Trigonal Ti3VC2Sn2 from first principles

This crystal was modelled from Ti3VC2Sb2 (P3m1; itself a constructed crystal) by replacing Sb by Sn.

How was it computed?
r2SCAN: meta-GGA DFT (our DFT code), gave the structure
PBEsol: plane-wave DFT (our DFT code), relaxed for itself

Computing times, on virtual CPUs of a shared AMD EPYC server
Method | k-points | One run
r2SCAN (our DFT code) | 12×12×3 | 53 s on 1 CPU
PBEsol (our DFT code) | 12×12×3 | 32 s on 1 CPU
MS1 (VASP) | 12×12×3 | not given
r2SCAN+D3(BJ)+SOC (our DFT code) | 12×12×3 | 2.7 min on 1 CPU
HSE06 (our DFT code) | 10×10×3 | 58 s on 4 CPUs
HSE12 (our DFT code) | 10×10×3 | 63 s on 4 CPUs
PBEsol+DMFT (w2dynamics) | 14×14×4 | not given
One run is the wall time to compute the 8-atom cell from scratch, at fixed geometry with those k-points, plus any analysis of its bands, orbitals and charges, which differs between methods. DMFT's k-points and times are for primitive cells, which can have fewer atoms, and one run covers its bands and all the iterations of its loop.

The formation energy's elemental references include diamond-cubic C. The resistivity is only the part that phonons cause in a perfect, ordered crystal, by the Boltzmann equation with harmonic phonons and no thermal expansion. In tests, half of 74 compounds measured 1.1 to 2 times r2SCAN's value, or 1.2 to 2.1 times PBEsol's, in part from their defects. A quarter measured more, carbides often several times as much, and a few about a third less than was computed. The mean over directions is the inverse of the mean conductivity, and is near a polycrystal's value.

Where are the atoms?
The crystal is trigonal (P3m1). Its primitive cell in fractional coordinates:
a, b, c = 3.156, 3.156, 13.46 Å; α, β, γ = 90°, 90°, 120°
C 0.6667 0.3333 0.4272
C 0.6667 0.3333 0.9185
Ti 0 0 0.9991
Ti 0 0 0.3445
Ti 0.3333 0.6667 0.5102
V 0.3333 0.6667 0.8455
Sn 0 0 0.6822
Sn 0.3333 0.6667 0.1726

What is known of its stability?
At 0 K, r2SCAN finds no imaginary vibration in a supercell of 400 atoms.

What does the calculation predict?
Property | Method and value
Formation energy (eV/atom) | r2SCAN gives −0.724, PBEsol gives −0.725
Volume per atom (Å³) | r2SCAN gives 14.51, PBEsol gives 14.17
Resistivity from phonons at 300 K (mean over directions), in μΩ cm | r2SCAN gives 23.0, PBEsol gives 22.6
Bulk modulus (GPa) | PBEsol gives 152

It has no band gap in r2SCAN, and the states at the Fermi level are mainly Ti d and V d. It has none in HSE06 or HSE12 either. Dynamical mean-field theory (PBEsol+DMFT in w2dynamics; U = 3.7 eV and J = 0.57 eV on Ti d; U = 4.9 eV and J = 0.64 eV on V d) describes the paramagnet at 600 K. Such results depend on U and J. The paramagnet is a Fermi liquid. It has a mass enhancement of 1.2 and no large unscreened d moment.